Relaxed surfaces of W2SSe3 (P63/mmc)

Miller indices refer to the conventional cell with roughly a = 6.5 Å, c = 13.6 Å. A slab's termination, or an adsorbate's site, needn't be the most stable one. Unless it was free, the lattice is the bulk crystal's, which may come from another functional.

A (0001) slab (4 S, 12 Se and 8 W atoms), relaxed in r2SCAN:
24
Lattice="6.5609 0 0 -3.2804 5.6819 0 0 0 24.8816" pbc="T T F"
Se 0 1.89 7.372
Se -1.644 4.737 7.372
Se 1.644 4.737 7.372
S 3.28 1.894 7.502
W 1.672 0.966 9.041
W 4.888 0.966 9.041
W 0 3.788 9.039
W 3.28 3.751 9.041
S 3.28 1.894 10.581
Se 0 1.892 10.71
Se -1.642 4.736 10.71
Se 1.642 4.736 10.71
Se 1.638 0.946 14.172
Se 4.923 0.946 14.172
Se 3.28 3.79 14.172
S 0 3.788 14.3
W 0 1.931 15.841
W 3.28 1.894 15.842
W -1.608 4.716 15.841
W 1.608 4.716 15.841
S 0 3.788 17.379
Se 1.637 0.945 17.51
Se 4.924 0.945 17.51
Se 3.28 3.792 17.51
